Relaxed point defects in B2BiSe4 (P4/nnc)

Each is one defect in a periodic cell, named by the atoms that it adds and removes. Nearby atoms may have rearranged, and its site needn't be the most stable one. Unless it was free, the lattice is the bulk crystal's, which may come from another functional.

One interstitial Se atom (B16Bi8Se33, charge +1, atomic moments summing to 0.7 μB), relaxed in r2SCAN+rVV10:
57
Lattice="7.5148 7.5148 0 -7.5148 7.5148 0 0 0 11.0289" pbc="T T T"
B 3.798 7.58 0.014
B 0.029 11.25 0.018
B -0.12 3.843 0.097
B -3.748 7.42 0.054
Se -1.199 2.732 1.432
Se 1.095 4.818 1.413
Se -2.679 6.322 1.426
Se 4.79 6.379 1.365
Se -4.797 8.566 1.402
Se 2.74 8.699 1.379
Se -1.139 10.241 1.38
Se 1.163 12.309 1.377
Bi 0.018 7.545 1.581
Bi -0.014 14.986 1.584
B -0.031 3.763 2.803
B -3.746 7.461 2.796
B 3.774 7.538 2.756
B 0.014 11.275 2.762
Bi -3.758 11.269 3.841
Bi -3.737 3.76 3.977
Se 1.048 2.625 4.15
Se 2.634 6.508 4.13
Se -2.619 8.556 4.138
Se 4.948 8.567 4.119
Se 1.058 10.123 4.127
Se -1.038 12.399 4.135
Se -1.037 4.913 4.191
Se -4.903 6.471 4.189
B 0.036 3.773 5.538
B -3.75 7.533 5.541
B 3.797 7.541 5.493
B 0.014 11.254 5.5
Se -0.997 2.646 6.936
Se 1.082 4.944 6.903
Se -2.584 6.499 6.904
Se 4.955 6.513 6.871
Se -4.883 8.567 6.944
Se 2.655 8.576 6.88
Se -1.002 10.086 6.882
Bi -3.674 11.289 6.935
Se 1.051 12.4 6.885
Bi -3.746 3.764 7.081
B 3.82 7.561 8.245
B 0.027 11.241 8.25
B -0.02 3.885 8.25
B -3.752 7.479 8.289
Bi 0.037 7.54 9.494
Bi -0.011 14.834 9.489
Se 2.732 6.492 9.648
Se 1.018 2.755 9.724
Se -1.191 4.837 9.668
Se -4.768 6.299 9.668
Se -2.672 8.55 9.712
Se 4.877 8.67 9.651
Se 1.175 10.239 9.65
Se -1.151 12.265 9.651
Se 3.22 3.451 10.052

One interstitial Se atom (B16Bi8Se33, charge -1, atomic moments summing to 0.7 μB), loosely relaxed in r2SCAN+rVV10:
57
Lattice="7.5148 7.5148 0 -7.5148 7.5148 0 0 0 11.0289" pbc="T T T"
Se -3.815 10.962 0.896
Se 0.971 4.861 1.327
Se -2.74 6.34 1.345
Se -4.876 8.543 1.308
Se -1.219 2.718 1.364
Se 4.763 6.366 1.358
Se 2.694 8.643 1.36
Se -0.881 10.235 1.38
Se 1.273 12.369 1.368
Bi 7.466 7.48 1.549
Bi -0.038 7.493 1.574
B -0.082 3.793 2.72
B -3.782 7.474 2.717
B 3.741 7.52 2.739
B 0.157 11.297 2.752
Bi 3.761 3.789 3.835
Bi -3.736 3.753 3.952
Se -2.642 8.569 4.047
Se 1.038 2.652 4.058
Se -1.051 4.925 4.148
Se -4.917 6.482 4.126
Se 2.589 6.507 4.127
Se 4.911 8.547 4.113
Se -0.982 12.405 4.1
Se 1.11 10.138 4.168
B 0.016 3.758 5.484
B -3.757 7.546 5.474
B 3.759 7.523 5.503
B 0.034 11.286 5.513
Se -1.037 2.601 6.844
Se -2.592 6.504 6.833
Se 1.054 4.873 6.878
Se 4.894 6.483 6.885
Se -4.889 8.568 6.872
Se 2.615 8.569 6.882
Se -1.009 10.157 6.891
Se 1.071 12.442 6.877
Bi -3.732 3.766 7.048
Bi -3.75 11.264 7.084
B -0.036 3.759 8.242
B -3.752 7.496 8.232
B 3.748 7.516 8.261
B 0.056 11.283 8.266
Bi -0.009 7.532 9.465
Bi 7.487 7.517 9.462
Se 1.083 2.745 9.642
Se -1.217 4.811 9.592
Se -4.81 6.334 9.582
Se 2.706 6.367 9.637
Se -2.743 8.632 9.642
Se 4.784 8.659 9.648
Se 1.244 10.233 9.604
Se -1.074 12.279 9.679
B -0.112 3.771 10.992
B -3.775 7.442 10.968
B 3.737 7.51 11.016
B 0.165 11.281 11.023

Bi in place of one B atom (B15Bi9Se32, charge +2), loosely relaxed in r2SCAN+rVV10:
56
Lattice="7.5148 7.5148 0 -7.5148 7.5148 0 0 0 11.0289" pbc="T T T"
B 0.014 11.294 0.037
Se -2.494 6.22 0.809
Se -4.826 8.936 0.97
Se -1.209 2.748 1.306
Se 1.134 4.775 1.324
Se 4.843 6.392 1.348
Se 2.74 8.664 1.348
Bi -0.08 0.086 1.434
Se -1.138 10.231 1.38
Se 1.134 12.336 1.435
Bi 0.066 7.529 1.524
B -0.044 3.761 2.696
Bi -4.048 7.146 2.713
B 3.77 7.512 2.728
B -0.012 11.253 2.784
Bi -3.788 11.238 3.966
Se 0.999 2.607 4.067
Se -1.097 4.89 4.077
Se 2.636 6.452 4.094
Se 4.903 8.559 4.115
Se 0.991 10.043 4.145
Bi 3.702 11.142 4.096
Se -1.067 12.355 4.181
Se -2.635 8.525 4.45
Se -5.413 6.262 4.826
B -0.013 3.765 5.435
B 3.757 7.49 5.499
B -0.014 11.194 5.525
B -3.91 7.451 5.706
Se -1.019 2.613 6.834
Se 1.053 4.913 6.797
Se -2.649 6.403 6.942
Se 4.936 6.476 6.86
Se 2.585 8.487 6.878
Se 1.059 12.298 6.889
Se -4.979 8.608 7.017
Se -1.036 10.108 6.96
Bi 3.744 3.793 7.072
Bi 3.799 11.15 7.182
B 0.038 3.78 8.167
B 3.762 7.473 8.246
B -3.767 7.506 8.273
B -0.094 11.246 8.382
Bi 0.089 7.512 9.44
Bi 7.482 7.52 9.37
Se -2.635 8.705 9.513
Se 1.113 2.712 9.577
Se -1.112 4.794 9.562
Se 2.746 6.328 9.647
Se -4.846 6.374 9.618
Se 4.784 8.656 9.607
Se 1.155 10.275 9.664
Se -1.188 12.317 9.707
B -3.715 7.597 10.843
B -0.02 3.754 10.971
B 3.77 7.516 10.993

Bi in place of one B atom (B15Bi9Se32, charge +4), loosely relaxed in r2SCAN+rVV10:
56
Lattice="7.5148 7.5148 0 -7.5148 7.5148 0 0 0 11.0289" pbc="T T T"
B 3.803 7.468 0.02
B 0.016 11.346 0.095
Se -2.546 6.2 0.76
Bi 7.381 7.501 0.784
Se -4.947 8.873 1.016
Se 1.151 4.733 1.344
Se -1.149 2.635 1.363
Se 4.86 6.342 1.42
Se 2.775 8.643 1.38
Se -1.109 10.262 1.431
Bi 0.105 7.525 1.536
Se 1.104 12.445 1.506
B 0.016 3.702 2.74
Bi -3.952 7.18 2.754
B 3.815 7.525 2.783
B -0.035 11.317 2.848
Bi 3.758 3.779 4.014
Se 1.057 2.589 4.13
Se -1.061 4.852 4.082
Se 2.659 6.489 4.144
Se 4.951 8.574 4.161
Se 0.982 10.113 4.204
Bi 3.726 11.136 4.158
Se -1.067 12.432 4.24
Se -2.575 8.567 4.52
Se -5.337 6.276 4.802
B 0.038 3.765 5.453
B 3.783 7.544 5.533
B -0.034 11.264 5.58
B -3.865 7.448 5.714
Se 1.041 4.947 6.835
Se -1.028 2.645 6.873
Se 4.947 6.489 6.903
Se 2.631 8.525 6.946
Se -2.616 6.439 6.992
Se -4.93 8.653 7.016
Se -1.038 10.181 7.03
Se 1.062 12.371 6.95
Bi 3.769 3.858 7.137
Bi 3.772 11.204 7.259
B 0.045 3.81 8.195
B -3.733 7.544 8.304
B 3.791 7.487 8.311
B -0.058 11.31 8.442
Bi 0.071 0.135 8.516
Bi 0.105 7.541 9.506
Se 1.123 2.683 9.574
Se -1.094 4.783 9.63
Se -4.936 6.432 9.583
Se -2.651 8.737 9.575
Se 2.76 6.331 9.68
Se 4.879 8.621 9.668
Se 1.152 10.308 9.739
Se -1.125 12.442 9.754
B -3.781 7.617 10.852
B -0.024 3.711 11.02

Bi in place of one B atom (B15Bi9Se32, charge -2), loosely relaxed in r2SCAN+rVV10:
56
Lattice="7.5148 7.5148 0 -7.5148 7.5148 0 0 0 11.0289" pbc="T T T"
B -0.039 11.203 0.027
B -3.64 7.692 0.052
Se -2.385 6.347 0.972
Se -4.786 9.003 1.107
Se -1.162 2.826 1.3
Se 1.172 4.847 1.263
Se 4.947 6.343 1.272
Se 2.911 8.661 1.404
Se -1.163 10.192 1.438
Se 1.056 12.301 1.414
Bi 0.132 0.239 1.473
Bi 0.091 7.545 1.512
B 0.004 3.88 2.67
B 3.968 7.428 2.727
B -0.011 11.225 2.818
Bi -4.39 6.446 2.952
Bi -3.763 11.107 3.909
Se 1.001 2.695 4.011
Bi -3.659 3.667 4.006
Se -1.029 4.999 4.073
Se 2.745 6.437 4.08
Se 5.237 8.253 4.09
Se 1.074 10.112 4.176
Se -1.081 12.293 4.204
Se -2.91 8.408 4.334
Se -6.053 6.979 4.998
B 0.012 3.826 5.414
B 3.956 7.435 5.443
B -0.011 11.186 5.578
B -4.295 7.649 5.687
Se -1.032 2.681 6.776
Se 1.093 4.934 6.793
Se 2.723 8.481 6.798
Se -2.903 6.496 6.87
Se 5.067 6.493 6.899
Se -1.05 10.008 6.932
Se 0.984 12.3 7.014
Bi -3.681 11.339 7.051
Bi 3.728 11.296 7.078
Se -4.938 8.815 7.225
B 0.02 3.794 8.154
B 3.846 7.506 8.22
B -0.023 11.144 8.34
B -3.741 7.597 8.384
Bi -7.449 7.543 9.404
Bi 0.097 7.528 9.443
Se -1.122 4.836 9.499
Se 1.115 2.764 9.567
Se 2.798 6.392 9.627
Se -2.57 8.735 9.631
Se 4.857 8.681 9.595
Se 1.173 10.19 9.729
Se -1.149 12.245 9.684
Se -4.763 6.467 9.768
B -0.012 3.826 10.922
B 3.865 7.527 11.006

Bi in place of one B atom (B15Bi9Se32, charge -4), loosely relaxed in r2SCAN+rVV10:
56
Lattice="7.5148 7.5148 0 -7.5148 7.5148 0 0 0 11.0289" pbc="T T T"
B 3.733 7.257 0.044
B 0.086 11.275 0.088
Se -4.136 9.699 0.475
Se -2.546 6.52 1.059
Se -1.334 2.791 1.335
Se 2.785 8.539 1.349
Se 1.047 4.721 1.393
Se 4.473 5.969 1.428
Se 1.193 12.377 1.434
Se -0.988 10.228 1.486
Bi -0.036 7.475 1.566
Bi 7.227 7.611 1.575
Bi -4.921 8.018 2.431
B -0.185 3.782 2.76
B 3.647 7.282 2.763
B 0.103 11.313 2.838
Bi -3.776 10.606 3.749
Bi 3.696 11.246 4.013
Se -1.193 5.029 4.096
Se 4.849 8.372 4.089
Se 0.724 2.661 4.214
Se 2.501 6.362 4.191
Se 1.067 10.131 4.247
Se -1.015 12.402 4.17
Se -2.22 8.398 4.415
Se -5.039 6.179 4.599
B -0.249 3.862 5.503
B -3.611 7.347 5.468
B 3.708 7.388 5.487
B 0.005 11.333 5.573
Se 0.939 4.881 6.849
Se -4.791 8.462 6.832
Se -1.204 2.648 6.884
Se -2.552 6.258 6.906
Se 4.916 6.381 6.852
Se 2.611 8.425 6.936
Se -1.034 10.185 6.934
Bi -3.811 11.159 6.892
Se 0.993 12.447 7.028
Bi 3.661 11.192 7.135
B -0.152 3.795 8.236
B -3.627 7.451 8.194
B 3.784 7.347 8.269
B -0.027 11.284 8.363
Se -2.354 8.65 9.274
Bi 0.191 7.451 9.437
Bi -7.424 7.524 9.544
Se 0.985 2.771 9.573
Se -1.224 4.871 9.62
Se 2.783 6.134 9.616
Se -4.682 6.603 9.737
Se 4.8 8.446 9.693
Se 1.187 10.241 9.691
Se -1.121 12.3 9.783
B -3.395 7.94 10.885
B -0.119 3.783 10.999

Bi in place of one B atom (B15Bi9Se32, charge +1, atomic moments summing to 0.7 μB), relaxed in r2SCAN+rVV10:
56
Lattice="7.5148 7.5148 0 -7.5148 7.5148 0 0 0 11.0289" pbc="T T T"
B -0.012 11.255 0.068
Se -2.426 6.193 0.729
Se -4.812 8.876 1.013
Se -1.196 2.744 1.275
Se 1.136 4.77 1.282
Bi -0.053 0.086 1.448
Se 4.837 6.402 1.363
Se 2.746 8.679 1.356
Se -1.15 10.214 1.441
Bi 0.061 7.51 1.497
Se 1.121 12.314 1.451
B -0.039 3.768 2.662
Bi -3.998 7.026 2.709
B 3.766 7.529 2.736
B -0.012 11.25 2.825
Se 1.004 2.614 4.033
Se -1.09 4.896 4.048
Bi -3.775 11.238 3.96
Se 2.633 6.469 4.102
Se 4.883 8.594 4.118
Bi 3.651 11.193 4.115
Se 0.993 10.055 4.197
Se -1.062 12.36 4.217
Se -2.62 8.544 4.415
Se -5.444 6.352 4.834
B -0.02 3.761 5.406
B 3.752 7.514 5.504
B -0.027 11.203 5.591
B -3.917 7.487 5.669
Se -1.037 2.604 6.791
Se 1.05 4.895 6.771
Se -2.653 6.436 6.923
Se 4.934 6.5 6.862
Se 2.584 8.511 6.894
Se -4.963 8.642 7.006
Se -1.072 10.075 6.968
Se 1.012 12.293 7.005
Bi 3.749 3.797 7.064
Bi 3.778 11.2 7.191
B 0.04 3.738 8.136
B -3.761 7.535 8.266
B 3.764 7.489 8.251
B -0.075 11.205 8.381
Bi 0.078 7.525 9.419
Bi 7.485 7.491 9.378
Se 1.13 2.693 9.546
Se -1.104 4.766 9.497
Se -2.646 8.732 9.523
Se 2.744 6.345 9.649
Se -4.83 6.385 9.608
Se 4.794 8.659 9.615
Se 1.138 10.223 9.717
Se -1.185 12.279 9.732
B -3.687 7.584 10.849
B -0.014 3.742 10.919
B 3.772 7.528 11.005

Bi in place of one B atom (B15Bi9Se32, charge +5, atomic moments summing to 0.7 μB), loosely relaxed in r2SCAN+rVV10:
56
Lattice="7.5148 7.5148 0 -7.5148 7.5148 0 0 0 11.0289" pbc="T T T"
B 3.809 7.449 0.022
B 0.047 11.351 0.078
Se -2.513 6.283 0.77
Bi 7.367 7.52 0.775
Se -4.954 8.902 1.024
Se 1.124 4.739 1.33
Se -1.176 2.641 1.365
Se 4.867 6.331 1.428
Se 2.783 8.638 1.375
Se -1.08 10.247 1.41
Se 1.104 12.45 1.504
Bi 0.1 7.547 1.656
B -0.009 3.714 2.73
Bi -4.036 7.14 2.743
B 3.82 7.524 2.781
B -0.009 11.299 2.846
Bi -3.745 11.279 3.985
Se 1.063 2.617 4.117
Se -1.066 4.866 4.082
Se 2.673 6.484 4.146
Bi 3.729 11.131 4.141
Se 4.947 8.585 4.165
Se 0.997 10.087 4.197
Se -1.054 12.408 4.228
Se -2.631 8.549 4.495
Se -5.397 6.267 4.842
B 0.045 3.785 5.451
B 3.786 7.545 5.538
B -0.017 11.239 5.576
B -3.914 7.456 5.714
Se 1.049 4.954 6.833
Se -1.011 2.643 6.865
Se 4.956 6.489 6.9
Se 1.082 12.349 6.937
Se -2.653 6.433 6.978
Se 2.629 8.517 6.959
Se -4.941 8.667 7.029
Se -1.026 10.17 7.025
Bi 3.778 3.866 7.127
Bi 3.783 11.171 7.215
B 0.052 3.813 8.192
B 3.799 7.473 8.316
B -3.736 7.552 8.308
B -0.059 11.292 8.444
Bi 0.087 0.14 8.514
Se 1.117 2.681 9.585
Se -1.092 4.794 9.618
Se -4.926 6.448 9.6
Bi 0.123 7.535 9.589
Se -2.642 8.754 9.559
Se 2.766 6.31 9.683
Se 4.883 8.609 9.675
Se 1.184 10.313 9.729
Se -1.116 12.429 9.749
B -3.779 7.666 10.855
B -0.048 3.699 11.011

Bi in place of one B atom (B15Bi9Se32, charge -1, atomic moments summing to 0.7 μB), loosely relaxed in r2SCAN+rVV10:
56
Lattice="7.5148 7.5148 0 -7.5148 7.5148 0 0 0 11.0289" pbc="T T T"
B -0.001 11.247 0.045
Se -2.348 6.254 0.873
Se -4.771 8.801 1.179
Se -1.164 2.808 1.288
Se 1.168 4.835 1.274
Se 4.891 6.365 1.315
Se 2.853 8.682 1.38
Se -1.141 10.232 1.437
Bi 0.024 0.162 1.469
Bi 0.07 7.538 1.496
Se 1.108 12.333 1.45
B -0.004 3.849 2.665
B 3.878 7.483 2.729
B -0.001 11.255 2.83
Bi -4.213 6.597 2.924
Bi -3.758 11.162 3.907
Se 1.02 2.678 4.008
Bi 3.789 11.174 4.042
Se -1.048 4.948 4.073
Se 2.697 6.472 4.09
Se 5.096 8.415 4.103
Se 1.039 10.096 4.188
Se -1.074 12.332 4.216
Se -2.828 8.494 4.391
Se -5.982 6.914 4.902
B 0.02 3.795 5.419
B 3.868 7.478 5.47
B -0.005 11.208 5.59
B -4.25 7.644 5.67
Se -0.998 2.639 6.791
Se 1.101 4.918 6.784
Se -2.887 6.483 6.84
Se 2.673 8.493 6.842
Se 5.029 6.509 6.873
Se -1.037 10.048 6.957
Se 1.03 12.31 7.007
Bi 3.823 3.827 7.078
Bi 3.761 11.265 7.12
Se -4.957 8.795 7.193
B 0.069 3.763 8.155
B 3.832 7.505 8.232
B -3.755 7.581 8.346
B -0.003 11.184 8.353
Bi -7.457 7.533 9.412
Bi 0.098 7.542 9.429
Se -1.08 4.817 9.474
Se 1.156 2.741 9.595
Se 2.79 6.385 9.635
Se -2.597 8.719 9.611
Se 4.852 8.677 9.601
Se -4.772 6.418 9.709
Se 1.186 10.216 9.737
Se -1.127 12.282 9.701
B 0.001 3.809 10.922
B 3.839 7.54 11.004
B -3.618 7.587 11.013

Bi in place of one B atom (B15Bi9Se32, charge -3, atomic moments summing to 0.7 μB), loosely relaxed in r2SCAN+rVV10:
56
Lattice="7.5148 7.5148 0 -7.5148 7.5148 0 0 0 11.0289" pbc="T T T"
B 3.698 7.282 0.06
B 0.069 11.234 0.082
Se -4.19 9.747 0.454
Se -2.725 6.578 1.115
Se 1.04 4.747 1.341
Se -1.236 2.694 1.362
Se 4.489 6.008 1.425
Se 2.716 8.521 1.382
Se 1.217 12.303 1.429
Bi 7.389 7.464 1.488
Se -1.049 10.23 1.484
Bi -0.143 7.453 1.555
Bi -4.935 8.168 2.472
B -0.093 3.748 2.737
B 3.658 7.3 2.766
B 0.1 11.257 2.823
Bi -3.649 11.002 3.972
Bi 3.729 11.23 3.995
Se -1.129 4.96 4.082
Se 4.878 8.361 4.099
Se 0.925 2.688 4.193
Se 2.536 6.345 4.208
Se 1.072 10.102 4.24
Se -1.005 12.382 4.18
Se -2.322 8.506 4.382
Se -5.032 6.184 4.514
B -3.651 7.381 5.439
B -0.144 3.844 5.503
B 3.738 7.392 5.509
B 0.02 11.279 5.588
Se -1.153 2.618 6.832
Se -4.838 8.48 6.817
Se 0.943 4.904 6.883
Se -2.571 6.292 6.86
Se 4.923 6.391 6.898
Se 2.61 8.427 6.931
Se -1.034 10.152 6.941
Se 1.021 12.403 7.012
Bi -3.79 11.187 7.077
Bi 3.705 11.18 7.102
B -0.168 3.775 8.229
B -3.664 7.451 8.159
B 3.764 7.372 8.296
B -0.005 11.247 8.358
Se -2.405 8.64 9.272
Se 0.986 2.752 9.543
Bi 0.119 7.413 9.463
Bi -7.449 7.507 9.474
Se -1.276 4.807 9.624
Se 2.753 6.16 9.631
Se -4.729 6.603 9.692
Se 4.77 8.472 9.719
Se 1.173 10.188 9.7
Se -1.107 12.273 9.763
B -3.502 7.978 10.858
B -0.122 3.742 10.987

Bi in place of one Se atom (B16Bi9Se31, charge +1, atomic moments summing to 1.4 μB), loosely relaxed in r2SCAN+rVV10:
56
Lattice="7.5148 7.5148 0 -7.5148 7.5148 0 0 0 11.0289" pbc="T T T"
B -0.042 3.752 0.012
Se -2.739 6.477 1.343
Bi -4.759 9.07 1.323
Se -1.199 2.738 1.4
Se 1.127 4.775 1.383
Se 4.804 6.363 1.392
Se 2.73 8.656 1.374
Se -1.145 10.225 1.374
Se 1.123 12.325 1.366
Bi 0.032 7.529 1.534
Bi 7.459 7.529 1.523
B -0.027 3.762 2.779
B 3.758 7.516 2.762
B -0.01 11.291 2.756
B -3.572 7.477 2.908
Bi 3.756 3.796 4.009
Bi 3.758 11.242 3.971
Se -4.86 6.525 4.125
Se 2.615 6.472 4.14
Se 4.896 8.561 4.144
Se 1.025 10.134 4.13
Se -1.044 12.434 4.141
Se 1.023 2.632 4.169
Se -1.06 4.91 4.151
Se -2.491 8.561 4.219
B -0.014 3.772 5.537
B -3.738 7.549 5.529
B 3.755 7.515 5.53
B -0.005 11.279 5.51
Se -1.048 2.627 6.911
Se 1.036 4.913 6.904
Se -2.606 6.439 6.856
Se 4.924 6.484 6.886
Se 2.596 8.523 6.911
Se -4.896 8.565 6.892
Se -1.042 10.141 6.89
Se 1.041 12.424 6.881
Bi 3.767 3.771 7.134
Bi 3.734 11.257 7.085
B -3.734 7.494 8.22
B -0.022 3.791 8.272
B 3.769 7.493 8.276
B 0.003 11.283 8.267
Bi 0.065 7.498 9.442
Se -2.62 8.642 9.537
Bi -0.006 15.007 9.457
Se -4.77 6.367 9.611
Se 1.155 10.246 9.643
Se -1.158 12.302 9.647
Se 1.112 2.713 9.675
Se -1.16 4.81 9.661
Se 2.76 6.326 9.666
Se 4.804 8.649 9.652
B -3.707 7.558 10.89
B 3.773 7.508 11.027
B -0.005 11.272 11.018

Bi in place of one Se atom (B16Bi9Se31, charge +3), loosely relaxed in r2SCAN+rVV10:
56
Lattice="7.5148 7.5148 0 -7.5148 7.5148 0 0 0 11.0289" pbc="T T T"
B -0.099 3.701 0.036
B 3.78 7.553 0.012
Bi -4.092 10.171 0.336
Se -2.789 6.53 1.34
Se -1.243 2.694 1.418
Se 1.126 4.681 1.394
Se 4.864 6.396 1.393
Se 2.731 8.648 1.408
Se -1.119 10.149 1.368
Se 1.09 12.294 1.372
Bi 7.408 7.494 1.517
Bi 0.055 7.482 1.569
B -0.043 3.677 2.798
B 3.784 7.525 2.79
B -0.019 11.281 2.788
B -3.424 7.266 3.065
Bi 3.721 3.802 4
Bi 3.763 11.193 4.002
Se -4.885 6.525 4.119
Se 2.629 6.453 4.136
Se 1.01 10.103 4.131
Se 1.041 2.565 4.158
Se -1.051 4.85 4.16
Se -2.517 8.539 4.227
Se 4.904 8.554 4.182
Se -1.058 12.41 4.153
B 0.008 3.727 5.538
B -0.018 11.242 5.515
B 3.756 7.494 5.552
B -3.812 7.579 5.57
Se -1.026 2.623 6.943
Se 1.052 4.92 6.886
Se -2.723 6.485 6.938
Se 4.925 6.469 6.908
Se 2.582 8.5 6.917
Se -5.006 8.599 6.898
Se -1.05 10.084 6.88
Se 1.026 12.382 6.893
Bi 3.699 11.23 7.11
Bi -3.738 11.274 7.103
B 0.002 3.823 8.252
B -3.904 7.539 8.257
B 3.764 7.496 8.279
B -0.005 11.216 8.255
Bi 0.203 7.465 9.503
Se -2.614 8.647 9.521
Bi -0.117 14.893 9.453
Se 1.184 10.232 9.641
Se -1.192 12.216 9.646
Se 1.031 2.602 9.712
Se -1.137 4.797 9.668
Se 2.773 6.315 9.7
Se -4.852 6.488 9.748
Se 4.772 8.682 9.651
B -3.758 7.694 10.997
B 0.01 11.229 11.01

Bi in place of one Se atom (B16Bi9Se31, charge +5), relaxed in r2SCAN+rVV10:
56
Lattice="7.5148 7.5148 0 -7.5148 7.5148 0 0 0 11.0289" pbc="T T T"
Se 1.194 4.721 1.336
Se -2.782 6.259 1.339
Se 1.052 12.276 1.319
Se -1.16 2.718 1.363
Se 4.85 6.413 1.362
Se 2.709 8.655 1.374
Se -1.156 10.172 1.376
Bi 0.082 7.435 1.497
Bi 7.399 7.491 1.5
Bi -3.994 10.192 1.848
B 0.016 3.702 2.754
B 3.773 7.535 2.754
B -0.049 11.31 2.768
B -3.53 7.17 2.95
Se -2.575 8.51 4.043
Bi 3.759 11.166 3.965
Se 1.112 2.557 4.083
Se -1.001 4.842 4.127
Se -4.967 6.524 4.082
Se 2.579 6.491 4.113
Se 0.961 10.154 4.136
Se -1.045 12.528 4.115
Se 4.892 8.55 4.154
Bi 3.798 4.051 4.457
B 0.062 3.733 5.507
B 3.726 7.527 5.538
B -3.861 7.623 5.486
B -0.054 11.325 5.506
Se -2.671 6.541 6.791
Se -0.999 2.603 6.854
Se 1.115 4.882 6.896
Se 4.876 6.44 6.898
Se 2.587 8.557 6.895
Se -4.949 8.67 6.884
Se -1.168 10.184 6.853
Se 1.021 12.414 6.875
Bi -3.76 3.759 7.029
Bi 3.743 3.8 7.716
B 0.032 3.729 8.24
B -3.841 7.514 8.179
B -0.054 11.276 8.22
B 3.745 7.529 8.252
Bi 0.061 7.459 9.402
Bi 7.38 7.534 9.423
Se -4.817 6.254 9.54
Se 1.155 2.632 9.643
Se -1.11 4.754 9.619
Se 4.787 8.699 9.623
Se 1.07 10.233 9.607
Se -1.24 12.298 9.606
Se 2.727 6.38 9.655
Se -2.729 8.548 9.66
B -3.523 7.097 10.708
B 0.001 3.695 10.991
B 3.772 7.554 11.008
B -0.081 11.27 10.954

Bi in place of one Se atom (B16Bi9Se31, charge -1), loosely relaxed in r2SCAN+rVV10:
56
Lattice="7.5148 7.5148 0 -7.5148 7.5148 0 0 0 11.0289" pbc="T T T"
B 3.731 7.405 0.027
B 0.025 11.276 0.013
Bi -4.802 9.059 1.34
Se -1.184 2.738 1.38
Se 1.1 4.819 1.368
Se 4.66 6.215 1.393
Se -2.731 6.434 1.356
Se 2.714 8.605 1.372
Se -1.134 10.252 1.385
Se 1.175 12.313 1.382
Bi -0.009 7.514 1.525
Bi -7.413 7.588 1.568
B -0.041 3.784 2.755
B 3.712 7.417 2.75
B -3.683 7.551 2.814
B 0.012 11.294 2.756
Bi 3.744 11.249 3.963
Bi -3.736 11.254 3.968
Se 0.999 2.646 4.148
Se -1.074 4.923 4.14
Se -4.838 6.467 4.143
Se 4.874 8.49 4.114
Se 1.038 10.133 4.14
Se -1.041 12.421 4.142
Se 2.56 6.444 4.175
Se -2.503 8.547 4.201
B -0.032 3.783 5.517
B -3.702 7.502 5.516
B 3.733 7.494 5.514
B -0.001 11.278 5.514
Se -1.06 2.628 6.89
Se 1.028 4.914 6.882
Se -2.568 6.435 6.877
Se 4.899 6.459 6.882
Se -4.873 8.528 6.881
Se 2.605 8.532 6.916
Se -1.035 10.151 6.905
Se 1.041 12.426 6.884
Bi 3.745 11.247 7.061
Bi -3.757 11.267 7.097
B -3.721 7.479 8.236
B -0.038 3.796 8.261
B 3.753 7.468 8.281
B 0.011 11.295 8.283
Bi 0.031 7.509 9.455
Bi 0.004 15.023 9.508
Se 1.105 2.751 9.622
Se -4.765 6.35 9.614
Se 2.706 6.307 9.636
Se -2.632 8.634 9.563
Se 1.163 10.242 9.647
Se -1.184 4.818 9.651
Se 4.792 8.575 9.682
Se -1.128 12.321 9.675
B -3.709 7.531 10.937
B -0.041 3.769 11.022

Bi in place of one Se atom (B16Bi9Se31, charge +2, atomic moments summing to 0.7 μB), loosely relaxed in r2SCAN+rVV10:
56
Lattice="7.5148 7.5148 0 -7.5148 7.5148 0 0 0 11.0289" pbc="T T T"
B -0.078 3.763 0.047
B 3.779 7.519 0.009
Bi -4.821 9.344 1.025
Se -2.729 6.42 1.309
Se -1.223 2.745 1.43
Se 1.061 4.842 1.4
Se 4.838 6.385 1.404
Se 2.73 8.657 1.389
Se -1.172 10.266 1.37
Se 1.124 12.333 1.358
Bi -0.025 0.043 1.517
Bi 0.016 7.572 1.534
B -0.048 3.779 2.795
B 3.77 7.523 2.767
B -0.015 11.307 2.751
B -3.388 7.197 3.01
Bi 3.754 3.884 4.003
Bi 3.761 11.154 3.993
Se 1.065 2.641 4.138
Se -4.865 6.498 4.08
Se 2.618 6.469 4.144
Se 1.008 10.115 4.113
Se -1.017 12.461 4.149
Se -1.069 4.881 4.202
Se -2.511 8.518 4.15
Se 4.908 8.549 4.167
B 0.04 3.753 5.543
B -3.775 7.558 5.515
B 0 11.27 5.496
B 3.761 7.506 5.552
Se -2.648 6.447 6.842
Se -0.968 2.606 6.944
Se 1.066 4.948 6.896
Se 4.929 6.483 6.902
Se 2.591 8.514 6.916
Se -4.916 8.573 6.881
Se -1.043 10.126 6.874
Se 1.065 12.393 6.88
Bi 3.721 11.239 7.098
Bi -3.706 11.264 7.093
B -0.043 3.887 8.2
B -3.77 7.488 8.223
B 3.767 7.494 8.291
B 0.004 11.262 8.259
Bi 0.071 7.513 9.458
Bi -0.028 14.975 9.469
Se -1.147 4.788 9.642
Se -4.796 6.356 9.623
Se -2.645 8.616 9.559
Se -1.167 12.297 9.623
Se 2.761 6.333 9.685
Se 4.802 8.658 9.66
Se 1.14 10.238 9.654
Se 1.146 2.67 9.83
B -3.771 7.556 10.937
B -0.019 11.286 11.019
